Relaxed structures from a DFT study of Si on N's site next to interstitial H in Si3N4 (P63/m)

They can include metastable forms, forms that only their symmetry keeps from distorting, and reference structures, such as a clean host or a free molecule. Many lattices were held, and may come from another functional. Learned potentials proposed many of the starting structures, and made any amorphous part.

A supercell with the defect (1 H, 47 N and 37 Si atoms), relaxed in r2SCAN:
85
Lattice="3.8027 -6.5865 -5.8122 3.8027 6.5865 -5.8122 7.6055 0 5.8122" pbc="T T T"
H 7.275 0.059 -10.901
N 6.211 -2.227 -9.369
N 9.971 -0.203 -9.442
Si 5.412 -1.528 -7.993
Si 10.03 -1.159 -7.991
N 8.963 1.965 -7.983
Si 7.411 2.731 -7.951
N 5.277 0.204 -7.886
Si 7.798 -2.68 -6.538
N 6.216 -1.994 -6.526
N 10.03 -0.211 -6.53
Si 5.242 1.132 -6.462
Si 9.811 1.518 -6.54
N 6.6 2.206 -6.507
N 5.14 -4.589 -5.082
Si 3.553 -3.859 -5.086
N 11.3 -2.343 -5.105
N 3.8 -2.157 -5.085
N 8.593 -2.167 -5.086
Si 5.401 -1.535 -5.074
Si 10.02 -1.186 -5.092
Si 13.402 0.054 -5.084
N 8.988 1.973 -5.083
Si 7.407 2.69 -5.064
N 4.817 4.376 -5.082
N 7.597 4.402 -5.065
Si 6.203 5.428 -5.08
N 5.277 0.181 -5.043
N 7.586 -4.394 -3.656
N 10.044 -0.208 -3.657
Si 5.983 -5.06 -3.635
N 2.762 -4.239 -3.57
Si 7.802 -2.678 -3.633
N 6.215 -1.998 -3.617
Si 5.218 1.129 -3.622
Si 9.817 1.514 -3.634
N 3.835 2.14 -3.637
N 6.595 2.176 -3.626
N 11.379 2.238 -3.574
Si 4.047 3.844 -3.612
Si 12.798 1.277 -3.439
Si 11.209 -3.874 -2.222
N 8.617 -2.151 -2.195
N 11.419 -2.164 -2.235
Si 5.397 -1.516 -2.173
Si 2.412 -1.136 -2.169
Si 10.032 -1.146 -2.191
N 5.207 0.192 -2.191
N 8.969 1.926 -2.184
Si 7.399 2.655 -2.177
N 4.826 4.404 -2.168
N 7.597 4.375 -2.173
Si 9.189 5.046 -2.187
N 3.807 -2.151 -2.128
Si 8.982 -5.317 -0.915
N 7.572 -4.348 -0.779
N 10.362 -4.247 -0.789
Si 5.14 1.138 -0.762
N 6.57 2.102 -0.759
N 10.004 4.355 -0.811
Si 7.808 -2.639 -0.734
N 6.226 -1.954 -0.725
N 2.366 -0.196 -0.711
N 9.991 -0.206 -0.73
Si 2.175 1.529 -0.719
Si 9.842 1.516 -0.741
N 11.453 2.138 -0.7
N 3.776 2.193 -0.742
Si 11.649 3.848 -0.742
N 8.611 -2.156 0.724
Si 5.382 -1.512 0.717
Si 10.017 -1.142 0.727
N 5.173 0.201 0.677
N 8.996 2.004 0.72
Si 7.329 2.551 0.707
Si 9.154 4.57 0.724
Si 5.148 1.134 2.116
Si 7.8 -2.638 2.181
N 6.219 -1.95 2.16
N 9.978 -0.201 2.181
Si 9.829 1.522 2.192
N 6.57 2.12 2.173
N 5.187 0.191 3.534
N 8.618 -2.156 3.637
N 8.959 1.95 3.628

A supercell with the defect (1 H, 47 N and 37 Si atoms), relaxed in HSE06:
85
Lattice="3.8027 -6.5865 -5.8122 3.8027 6.5865 -5.8122 7.6055 0 5.8122" pbc="T T T"
H 7.265 0.069 -10.899
N 6.213 -2.227 -9.37
N 9.974 -0.202 -9.443
Si 5.411 -1.53 -7.994
Si 10.032 -1.157 -7.991
Si 7.409 2.731 -7.952
N 5.274 0.203 -7.884
Si 7.799 -2.681 -6.538
N 6.217 -1.994 -6.528
N 10.029 -0.209 -6.531
Si 5.241 1.13 -6.46
Si 9.81 1.52 -6.54
N 6.6 2.204 -6.508
N 5.139 -4.591 -5.081
Si 3.55 -3.864 -5.086
N 11.301 -2.343 -5.108
N 3.798 -2.16 -5.086
N 8.594 -2.168 -5.086
Si 5.4 -1.539 -5.075
Si 10.02 -1.185 -5.093
Si 13.392 0.051 -5.083
N 8.988 1.975 -5.082
Si 7.406 2.691 -5.065
N 4.819 4.378 -5.081
N 7.598 4.402 -5.066
Si 6.205 5.43 -5.081
N 5.273 0.178 -5.041
N 7.586 -4.395 -3.656
N 10.041 -0.207 -3.658
Si 5.983 -5.059 -3.635
N 2.76 -4.243 -3.569
Si 7.804 -2.679 -3.633
N 6.216 -1.999 -3.619
Si 5.217 1.127 -3.621
Si 9.816 1.517 -3.633
N 3.837 2.14 -3.636
N 6.595 2.175 -3.627
N 11.377 2.239 -3.569
Si 4.05 3.844 -3.611
Si 12.795 1.276 -3.433
N 5.16 -4.619 -2.171
Si 11.207 -3.873 -2.223
N 8.619 -2.152 -2.194
N 11.419 -2.163 -2.238
Si 5.398 -1.518 -2.174
Si 2.415 -1.134 -2.171
Si 10.032 -1.144 -2.192
N 5.208 0.191 -2.19
N 8.968 1.928 -2.183
Si 7.398 2.656 -2.177
N 4.828 4.403 -2.167
N 7.598 4.375 -2.173
Si 9.19 5.045 -2.187
N 3.808 -2.151 -2.128
Si 8.98 -5.317 -0.918
N 7.571 -4.347 -0.781
N 10.362 -4.252 -0.791
Si 5.139 1.137 -0.761
N 6.568 2.104 -0.759
N 10.007 4.354 -0.811
Si 7.81 -2.64 -0.734
N 6.227 -1.954 -0.725
N 2.368 -0.194 -0.712
N 9.99 -0.204 -0.731
Si 2.175 1.53 -0.719
Si 9.842 1.521 -0.74
N 11.455 2.138 -0.698
N 3.776 2.192 -0.741
Si 11.653 3.847 -0.741
N 8.612 -2.157 0.725
Si 5.383 -1.513 0.716
Si 10.018 -1.142 0.726
N 5.175 0.201 0.678
N 8.997 2.012 0.721
Si 7.326 2.553 0.706
Si 9.157 4.561 0.723
Si 5.148 1.133 2.115
Si 7.802 -2.638 2.183
N 6.22 -1.951 2.16
N 9.979 -0.199 2.179
Si 9.83 1.526 2.192
N 6.568 2.121 2.173
N 5.188 0.19 3.534
N 8.621 -2.157 3.637
N 8.959 1.953 3.629

A supercell with the defect (1 H, 47 N and 37 Si atoms), relaxed in PBEsol:
85
Lattice="3.8027 -6.5865 -5.8122 3.8027 6.5865 -5.8122 7.6055 0 5.8122" pbc="T T T"
H 7.324 0.076 -10.9
N 6.223 -2.254 -9.36
N 9.976 -0.187 -9.441
Si 5.417 -1.543 -7.995
Si 10.044 -1.143 -7.99
Si 7.389 2.735 -7.953
N 5.276 0.189 -7.89
Si 7.813 -2.68 -6.538
N 6.221 -2.009 -6.528
N 10.037 -0.194 -6.53
Si 5.237 1.116 -6.463
Si 9.802 1.534 -6.54
N 6.583 2.207 -6.509
N 5.125 -4.578 -5.081
Si 3.527 -3.863 -5.086
N 11.297 -2.335 -5.105
N 3.795 -2.159 -5.085
N 8.604 -2.159 -5.086
Si 5.403 -1.557 -5.075
Si 10.029 -1.168 -5.091
Si 13.434 0.011 -5.084
N 8.974 1.984 -5.084
Si 7.389 2.695 -5.065
N 4.831 4.385 -5.082
N 7.596 4.405 -5.064
Si 6.214 5.446 -5.08
N 5.28 0.163 -5.043
N 7.584 -4.394 -3.655
N 10.05 -0.192 -3.656
Si 5.974 -5.042 -3.635
N 2.737 -4.239 -3.573
Si 7.819 -2.68 -3.633
N 6.22 -2.016 -3.617
Si 5.212 1.113 -3.624
Si 9.808 1.531 -3.636
N 3.84 2.139 -3.64
N 6.578 2.178 -3.627
N 11.379 2.235 -3.576
Si 4.072 3.842 -3.609
Si 12.787 1.251 -3.453
N 5.146 -4.61 -2.172
Si 11.187 -3.869 -2.22
N 11.417 -2.161 -2.237
N 8.63 -2.146 -2.194
Si 5.403 -1.534 -2.173
Si 2.421 -1.116 -2.172
Si 10.038 -1.128 -2.188
N 5.203 0.177 -2.191
N 8.955 1.934 -2.186
Si 7.382 2.66 -2.177
N 4.842 4.41 -2.165
N 7.598 4.376 -2.171
Si 9.197 5.032 -2.184
N 3.804 -2.148 -2.128
Si 8.971 -5.343 -0.901
N 7.572 -4.352 -0.775
N 10.337 -4.246 -0.787
Si 5.126 1.125 -0.763
N 6.555 2.098 -0.759
N 10.016 4.327 -0.82
Si 7.827 -2.645 -0.733
N 6.236 -1.969 -0.724
N 2.371 -0.178 -0.711
N 9.988 -0.185 -0.727
Si 2.165 1.548 -0.718
Si 9.838 1.544 -0.744
N 11.459 2.136 -0.699
N 3.774 2.195 -0.743
Si 11.674 3.844 -0.744
N 8.624 -2.152 0.725
Si 5.389 -1.528 0.717
Si 10.024 -1.126 0.727
N 5.167 0.188 0.677
N 8.996 2.055 0.72
Si 7.304 2.56 0.708
Si 9.169 4.513 0.724
Si 5.135 1.12 2.118
Si 7.818 -2.642 2.181
N 6.229 -1.961 2.16
N 9.975 -0.178 2.177
Si 9.825 1.55 2.195
N 6.554 2.115 2.176
N 5.179 0.175 3.538
N 8.632 -2.148 3.635
N 8.942 1.959 3.63

A supercell with the defect (1 H, 47 N and 37 Si atoms), relaxed in RPBE:
85
Lattice="3.8027 -6.5865 -5.8122 3.8027 6.5865 -5.8122 7.6055 0 5.8122" pbc="T T T"
H 7.323 0.068 -10.9
N 6.22 -2.249 -9.364
N 9.971 -0.189 -9.442
Si 5.416 -1.54 -7.996
Si 10.04 -1.144 -7.991
N 8.948 1.97 -7.985
Si 7.392 2.734 -7.954
N 5.283 0.19 -7.893
Si 7.81 -2.678 -6.538
N 6.221 -2.005 -6.528
N 10.034 -0.197 -6.531
Si 5.24 1.117 -6.465
Si 9.801 1.531 -6.54
N 6.587 2.205 -6.51
N 5.127 -4.578 -5.082
Si 3.532 -3.86 -5.086
N 11.297 -2.333 -5.106
N 3.795 -2.156 -5.085
N 8.598 -2.154 -5.086
Si 5.404 -1.553 -5.075
Si 10.025 -1.169 -5.092
Si 13.448 0.022 -5.084
N 8.973 1.978 -5.084
Si 7.391 2.694 -5.065
N 4.827 4.384 -5.082
N 7.596 4.404 -5.064
Si 6.21 5.443 -5.08
N 5.287 0.166 -5.045
N 7.585 -4.394 -3.654
N 10.049 -0.194 -3.656
Si 5.975 -5.045 -3.636
N 2.74 -4.237 -3.574
Si 7.815 -2.677 -3.633
N 6.22 -2.012 -3.617
Si 5.215 1.115 -3.624
Si 9.808 1.527 -3.637
N 3.839 2.137 -3.639
N 6.582 2.176 -3.626
N 11.379 2.233 -3.581
Si 4.066 3.842 -3.61
Si 12.79 1.252 -3.455
Si 11.19 -3.871 -2.22
N 11.416 -2.161 -2.236
N 8.624 -2.142 -2.195
Si 5.402 -1.53 -2.172
Si 2.417 -1.119 -2.171
Si 10.036 -1.131 -2.189
N 5.209 0.18 -2.19
N 8.955 1.928 -2.186
Si 7.385 2.658 -2.177
N 4.836 4.414 -2.166
N 7.597 4.376 -2.172
Si 9.196 5.035 -2.184
N 3.804 -2.148 -2.128
Si 8.974 -5.342 -0.898
N 7.571 -4.353 -0.771
N 10.339 -4.245 -0.786
Si 5.131 1.127 -0.761
N 6.561 2.097 -0.758
N 10.013 4.332 -0.817
Si 7.824 -2.644 -0.733
N 6.235 -1.965 -0.724
N 2.367 -0.18 -0.711
N 9.985 -0.189 -0.729
Si 2.167 1.545 -0.718
Si 9.837 1.538 -0.743
N 11.458 2.134 -0.701
N 3.776 2.195 -0.742
Si 11.668 3.844 -0.743
N 8.618 -2.149 0.725
Si 5.389 -1.525 0.718
Si 10.021 -1.127 0.727
N 5.172 0.19 0.679
N 8.992 2.036 0.72
Si 7.311 2.558 0.708
Si 9.165 4.535 0.724
Si 5.14 1.122 2.12
Si 7.815 -2.641 2.181
N 6.228 -1.958 2.161
N 9.972 -0.183 2.178
Si 9.823 1.543 2.195
N 6.559 2.114 2.176
N 5.185 0.177 3.541
N 8.626 -2.145 3.636
N 8.942 1.953 3.631
